Relaxed crystal structures

GeTa2Te6 (R-3m), relaxed in r2SCAN+rVV10:
{"group": "R-3m", "cell": {"a": 3.737, "c": 62.988}, "sites": [["Ge", "3a", 0, 0, 0], ["Ta", "6c", 0, 0, 0.4447], ["Te", "6c", 0, 0, 0.0828], ["Te", "6c", 0, 0, 0.1399], ["Te", "6c", 0, 0, 0.3058]]}

GeTa2Te6 (C2/c), relaxed in r2SCAN+rVV10:
{"group": "C2/c", "cell": {"a": 23.036, "b": 6.459, "c": 7.863, "beta": 90.62}, "sites": [["Ge", "4c", 0.25, 0.25, 0], ["Ta", "8f", 0.2498, 0.1432, 0.3414], ["Te", "8f", 0.0289, 0.3455, 0.1033], ["Te", "8f", 0.1671, 0.0361, 0.6144], ["Te", "8f", 0.1679, 0.4647, 0.3802]]}

GeTa2Te6 (C2/m), relaxed in r2SCAN+rVV10:
{"group": "C2/m", "cell": {"a": 19.494, "b": 3.743, "c": 20.386, "beta": 87.83}, "sites": [["Ge", "2a", 0, 0, 0], ["Ge", "4i", 0.337, 0, -0.0238], ["Ta", "4i", 0.3355, 0, 0.3355], ["Ta", "4i", 0.9789, 0, 0.3402], ["Ta", "4i", 0.6919, 0, 0.3315], ["Te", "4i", 0.781, 0, 0.4275], ["Te", "4i", 0.4381, 0, 0.4324], ["Te", "4i", 0.1101, 0, 0.4052], ["Te", "4i", 0.8909, 0, 0.2429], ["Te", "4i", 0.2318, 0, 0.2391], ["Te", "4i", 0.5605, 0, 0.267], ["Te", "4i", 0.0978, 0, 0.1007], ["Te", "4i", 0.4299, 0, 0.0767], ["Te", "4i", 0.7879, 0, 0.0796]]}

GeTa2Te6 (C2/m), relaxed in r2SCAN+rVV10:
{"group": "C2/m", "cell": {"a": 21.696, "b": 3.576, "c": 7.519, "beta": 112.87}, "sites": [["Ge", "2a", 0, 0, 0], ["Ta", "4i", 0.659, 0, 0.0567], ["Te", "4i", 0.1294, 0, 0.3011], ["Te", "4i", 0.0794, 0, 0.7714], ["Te", "4i", 0.2682, 0, 0.2049]]}

GeTa2Te6 (P-1), relaxed in r2SCAN+rVV10:
{"group": "P-1", "cell": {"a": 6.479, "b": 7.871, "c": 41.251, "alpha": 87.77, "beta": 85.91, "gamma": 90.15}, "sites": [["Ge", "2i", 0.0355, 0.1074, 0.0877], ["Ge", "2i", 0.5349, 0.6073, 0.088], ["Ge", "2i", 0.1068, 0.822, 0.2638], ["Ge", "2i", 0.6074, 0.3218, 0.2635], ["Ta", "2i", 0.1408, 0.4485, 0.0879], ["Ta", "2i", 0.9294, 0.7661, 0.0878], ["Ta", "2i", 0.4296, 0.9486, 0.0877], ["Ta", "2i", 0.6412, 0.2661, 0.0878], ["Ta", "2i", 0.213, 0.1632, 0.2633], ["Ta", "2i", 1.0009, 0.4808, 0.263], ["Ta", "2i", 0.5003, 0.6629, 0.2633], ["Ta", "2i", 0.7132, 0.9805, 0.2633], ["Te", "2i", 0.2992, 0.2132, 0.1339], ["Te", "2i", 0.73, 0.9818, 0.1339], ["Te", "2i", 0.2286, 0.7153, 0.134], ["Te", "2i", 0.7987, 0.4818, 0.134], ["Te", "2i", 0.3419, 0.2342, 0.0416], ["Te", "2i", 0.7717, 1.0008, 0.0416], ["Te", "2i", 0.2714, 0.7321, 0.0417], ["Te", "2i", 0.8404, 0.5007, 0.0418], ["Te", "2i", 0.3724, 0.9298, 0.3098], ["Te", "2i", 0.7995, 0.6936, 0.3093], ["Te", "2i", 0.2988, 0.4294, 0.3095], ["Te", "2i", 0.8719, 0.1963, 0.3092], ["Te", "2i", 0.4117, 0.9472, 0.2173], ["Te", "2i", 0.843, 0.7166, 0.2172], ["Te", "2i", 0.3438, 0.4473, 0.2171], ["Te", "2i", 0.913, 0.2142, 0.217], ["Te", "2i", 0.931, 0.9115, 0.3827], ["Te", "2i", 0.6264, 0.3876, 0.3878], ["Te", "2i", 0.9916, 0.2155, 0.4111], ["Te", "2i", 0.5872, 0.7087, 0.4145], ["Te", "2i", 0.4053, 0.0804, 0.4393], ["Te", "2i", 0.1516, 0.556, 0.4518], ["Te", "2i", 0.4117, 0.3352, 0.4873], ["Te", "2i", 0.1628, 0.8559, 0.4855]]}

GeTa2Te4 (P21/c), no spin, relaxed in r2SCAN+rVV10:
{"group": "P2_1/c", "cell": {"a": 6.471, "b": 7.904, "c": 15.129, "beta": 107.49}, "sites": [["Ge", "4e", 0.25, 0.1251, 0.2504], ["Ta", "4e", 0.1439, 0.0335, 0.7497], ["Ta", "4e", 0.3562, 0.7164, 0.75], ["Te", "4e", 0.0567, 0.2426, 0.3815], ["Te", "4e", 0.127, 0.7405, 0.3812], ["Te", "4e", 0.373, 0.5089, 0.1185], ["Te", "4e", 0.4423, 0.0088, 0.119]]}

GeTa2Te6 (P1), relaxed in r2SCAN+rVV10:
{"group": "P1", "cell": {"a": 6.398, "b": 7.972, "c": 30.315, "alpha": 86.23, "beta": 85.26, "gamma": 90}, "sites": [["Ge", "1a", 0, 0, 0], ["Ge", "1a", 0.5015, 0.5003, -0.001], ["Ge", "1a", 0.0488, 0.1911, 0.2386], ["Ge", "1a", 0.5482, 0.691, 0.239], ["Ge", "1a", 0.0955, 0.8804, 0.4787], ["Ge", "1a", 0.597, 0.3806, 0.4776], ["Ta", "1a", 0.1079, 0.3427, -0.0003], ["Ta", "1a", 0.8933, 0.658, -0.0003], ["Ta", "1a", 0.3945, 0.8427, -0.0006], ["Ta", "1a", 0.6081, 0.1583, -0.0003], ["Ta", "1a", 0.1554, 0.5333, 0.2389], ["Ta", "1a", 0.9414, 0.8488, 0.2388], ["Ta", "1a", 0.4417, 0.0333, 0.2387], ["Ta", "1a", 0.6557, 0.3488, 0.2388], ["Ta", "1a", 0.2026, 0.223, 0.4782], ["Ta", "1a", -0.011, 0.5388, 0.4779], ["Ta", "1a", 0.4892, 0.7232, 0.4779], ["Ta", "1a", 0.7038, 0.0385, 0.4779], ["Te", "1a", 0.2606, 0.1013, 0.0626], ["Te", "1a", 0.6909, 0.8667, 0.0627], ["Te", "1a", 0.1931, 0.6017, 0.0623], ["Te", "1a", 0.7603, 0.3689, 0.0625], ["Te", "1a", 0.3083, 0.1326, 0.9369], ["Te", "1a", 0.743, 0.9001, 0.9368], ["Te", "1a", 0.2393, 0.6335, 0.9365], ["Te", "1a", 0.8119, 0.3974, 0.9365], ["Te", "1a", 0.3083, 0.2913, 0.3016], ["Te", "1a", 0.74, 0.0585, 0.3016], ["Te", "1a", 0.2388, 0.7934, 0.3018], ["Te", "1a", 0.8079, 0.5586, 0.3018], ["Te", "1a", 0.3583, 0.3249, 0.1758], ["Te", "1a", 0.7892, 0.0901, 0.1758], ["Te", "1a", 0.2888, 0.8227, 0.176], ["Te", "1a", 0.857, 0.5899, 0.176], ["Te", "1a", 0.3577, 0.9823, 0.5411], ["Te", "1a", 0.7852, 0.7463, 0.5411], ["Te", "1a", 0.2888, 0.4818, 0.5407], ["Te", "1a", 0.8541, 0.2492, 0.5409], ["Te", "1a", 0.404, 0.0135, 0.4154], ["Te", "1a", 0.8368, 0.7808, 0.4151], ["Te", "1a", 0.3365, 0.5132, 0.415], ["Te", "1a", 0.9062, 0.2787, 0.4149], ["Te", "1a", -0.0082, 0.9717, 0.6436], ["Te", "1a", -0.0139, 0.4731, 0.6453], ["Te", "1a", 0.3168, 0.1924, 0.6729], ["Te", "1a", 0.3129, 0.6913, 0.6736], ["Te", "1a", 0.6346, 0.9569, 0.7047], ["Te", "1a", 0.6285, 0.4566, 0.7066], ["Te", "1a", 0.9681, 0.1901, 0.7709], ["Te", "1a", 0.9633, 0.6897, 0.773], ["Te", "1a", 0.2807, 0.4082, 0.8043], ["Te", "1a", 0.2843, 0.9091, 0.8044], ["Te", "1a", 0.6106, 0.1756, 0.8323], ["Te", "1a", 0.606, 0.674, 0.834]]}

GeTa2Te6 (P-1), relaxed in r2SCAN+rVV10:
{"group": "P-1", "cell": {"a": 6.431, "b": 7.947, "c": 40.472, "alpha": 86.71, "beta": 93.11, "gamma": 90.07}, "sites": [["Ge", "2i", 0.1027, 0.0993, 0.0892], ["Ge", "2i", 0.6023, 0.5992, 0.0895], ["Ge", "2i", 0.308, 0.7966, 0.2684], ["Ge", "2i", 0.8089, 0.2966, 0.2681], ["Ta", "2i", 0.209, 0.4411, 0.0895], ["Ta", "2i", 0.9959, 0.7573, 0.0893], ["Ta", "2i", 0.496, 0.9412, 0.0893], ["Ta", "2i", 0.7093, 0.2573, 0.0894], ["Ta", "2i", 0.4143, 0.139, 0.2683], ["Ta", "2i", 0.2013, 0.455, 0.268], ["Ta", "2i", 0.7011, 0.6391, 0.268], ["Ta", "2i", 0.916, 0.9549, 0.268], ["Te", "2i", 0.4031, 0.2012, 0.1363], ["Te", "2i", 0.8344, 0.969, 0.1362], ["Te", "2i", 0.3332, 0.7034, 0.1364], ["Te", "2i", 0.9029, 0.469, 0.1364], ["Te", "2i", 0.3718, 0.2308, 0.0423], ["Te", "2i", 0.8022, 0.9965, 0.0423], ["Te", "2i", 0.302, 0.7286, 0.0424], ["Te", "2i", 0.8706, 0.4963, 0.0425], ["Te", "2i", 0.6111, 0.9003, 0.3151], ["Te", "2i", 0.0379, 0.6645, 0.3151], ["Te", "2i", 0.5395, 0.4014, 0.315], ["Te", "2i", 0.108, 0.1662, 0.3151], ["Te", "2i", 0.576, 0.9277, 0.2213], ["Te", "2i", 0.0078, 0.6949, 0.2211], ["Te", "2i", 0.5078, 0.4269, 0.2211], ["Te", "2i", 0.0773, 0.1932, 0.221], ["Te", "2i", 0.3324, 0.8773, 0.3921], ["Te", "2i", 0.2902, 0.4018, 0.3959], ["Te", "2i", 0.5743, 0.1473, 0.4097], ["Te", "2i", 0.7665, 0.635, 0.4182], ["Te", "2i", 1.0192, 0.8934, 0.4405], ["Te", "2i", 1.0173, 0.3699, 0.4503], ["Te", "2i", 0.3425, 0.1267, 0.4969], ["Te", "2i", 0.3494, 0.6232, 0.4878]]}

GeTa2Te6 (P-1), no spin, relaxed in r2SCAN+rVV10:
{"group": "P-1", "cell": {"a": 6.401, "b": 7.963, "c": 30.187, "alpha": 89.62, "beta": 91.33, "gamma": 89.96}, "sites": [["Ge", "1a", 0, 0, 0], ["Ge", "1e", 0.5, 0.5, 0], ["Ge", "2i", 0.1673, 0.2444, 0.2395], ["Ge", "2i", 0.6677, 0.7443, 0.2389], ["Ta", "2i", 0.1069, 0.3421, 0], ["Ta", "2i", 0.393, 0.8422, -0.0001], ["Ta", "2i", 0.2735, 0.5867, 0.2393], ["Ta", "2i", 0.0602, 0.9026, 0.239], ["Ta", "2i", 0.5604, 0.0869, 0.2388], ["Ta", "2i", 0.7751, 0.4023, 0.2389], ["Te", "2i", 0.291, 0.115, 0.0629], ["Te", "2i", 0.722, 0.8807, 0.0629], ["Te", "2i", 0.2228, 0.6154, 0.0628], ["Te", "2i", 0.7911, 0.3824, 0.0629], ["Te", "2i", 0.4606, 0.3604, 0.302], ["Te", "2i", 0.8882, 0.1244, 0.3021], ["Te", "2i", 0.3911, 0.8601, 0.3017], ["Te", "2i", 0.9568, 0.6267, 0.3019], ["Te", "2i", 0.4447, 0.3641, 0.1762], ["Te", "2i", 0.8768, 0.1298, 0.1761], ["Te", "2i", 0.376, 0.8622, 0.1762], ["Te", "2i", 0.9447, 0.6294, 0.1762], ["Te", "2i", 0.1476, 0.3765, 0.4048], ["Te", "2i", 0.1437, 0.8782, 0.4067], ["Te", "2i", 0.4818, 0.6241, 0.4343], ["Te", "2i", 0.4882, 0.1229, 0.4344], ["Te", "2i", 0.8178, 0.376, 0.465], ["Te", "2i", 0.8128, 0.8751, 0.4671]]}

GeTa2Te6 (P-1), relaxed in r2SCAN+rVV10:
{"group": "P-1", "cell": {"a": 6.402, "b": 7.962, "c": 30.87, "alpha": 86.29, "beta": 89.54, "gamma": 90}, "sites": [["Ge", "1a", 0, 0, 0], ["Ge", "1e", 0.5, 0.5, 0], ["Ge", "2i", 0.0742, 0.9039, 0.3831], ["Ge", "2i", 0.5752, 0.4038, 0.3825], ["Ta", "2i", 0.1065, 0.342, 0.0002], ["Ta", "2i", 0.392, 0.8424, 0.0001], ["Ta", "2i", 0.1818, 0.2465, 0.383], ["Ta", "2i", 0.9667, 0.5618, 0.3832], ["Ta", "2i", 0.4683, 0.7462, 0.3827], ["Ta", "2i", 0.6817, 0.062, 0.3829], ["Te", "2i", 0.2841, 0.1018, 0.0616], ["Te", "2i", 0.712, 0.8657, 0.0616], ["Te", "2i", 0.2141, 0.6014, 0.0616], ["Te", "2i", 0.7805, 0.3685, 0.0615], ["Te", "2i", 0.3564, 0.0054, 0.4444], ["Te", "2i", 0.7876, 0.7726, 0.4446], ["Te", "2i", 0.2888, 0.5055, 0.4444], ["Te", "2i", 0.8568, 0.2712, 0.4446], ["Te", "2i", 0.3602, 0.0364, 0.3214], ["Te", "2i", 0.7943, 0.8031, 0.3214], ["Te", "2i", 0.2902, 0.5369, 0.3214], ["Te", "2i", 0.8632, 0.301, 0.3212], ["Te", "2i", 0.9636, 0.0921, 0.1602], ["Te", "2i", 0.9519, 0.5923, 0.1653], ["Te", "2i", 0.2884, 0.3237, 0.1911], ["Te", "2i", 0.2858, 0.8236, 0.1918], ["Te", "2i", 0.6225, 0.0792, 0.2175], ["Te", "2i", 0.6107, 0.5764, 0.2226]]}

GeTa2Te6 (P21/c), relaxed in r2SCAN+rVV10:
{"group": "P2_1/c", "cell": {"a": 7.601, "b": 7.866, "c": 17.212, "beta": 96.58}, "sites": [["Ge", "4e", 0.068, 0.1951, 0.1601], ["Ta", "4e", 0.0321, 0.5236, 0.203], ["Ta", "4e", 0.0704, 0.8542, 0.1214], ["Te", "4e", 0.24, 0.2918, 0.3035], ["Te", "4e", 0.7479, 0.3004, 0.2275], ["Te", "4e", 0.3164, 0.585, 0.118], ["Te", "4e", 0.878, 0.5763, 0.0452], ["Te", "4e", 0.3683, 0.0846, 0.1012], ["Te", "4e", 0.8105, 0.0777, 0.031]]}

GeTa2Te6 (C2/m), relaxed in r2SCAN+rVV10:
{"group": "C2/m", "cell": {"a": 15.145, "b": 3.741, "c": 17.878, "beta": 106.05}, "sites": [["Ge", "4i", 0.2257, 0, 0.2656], ["Ta", "4i", 0.1484, 0, 0.3912], ["Ta", "4i", 0.2497, 0, 0.9302], ["Te", "4i", 0.1323, 0, 0.1142], ["Te", "4i", 0.1604, 0, 0.7648], ["Te", "4i", 0.2044, 0, 0.5631], ["Te", "4i", 0.3871, 0, 0.0693], ["Te", "4i", 0.4327, 0, 0.7284], ["Te", "4i", 0.4852, 0, 0.5794]]}

GeTa2Te6 (C2/m), no spin, relaxed in r2SCAN+rVV10:
{"group": "C2/m", "cell": {"a": 15.114, "b": 3.743, "c": 17.884, "beta": 105.99}, "sites": [["Ge", "4i", 0.2256, 0, 0.2655], ["Ta", "4i", 0.1483, 0, 0.3913], ["Ta", "4i", 0.2497, 0, 0.9305], ["Te", "4i", 0.1324, 0, 0.1141], ["Te", "4i", 0.1604, 0, 0.765], ["Te", "4i", 0.2046, 0, 0.563], ["Te", "4i", 0.3876, 0, 0.0695], ["Te", "4i", 0.4327, 0, 0.7284], ["Te", "4i", 0.4855, 0, 0.5793]]}
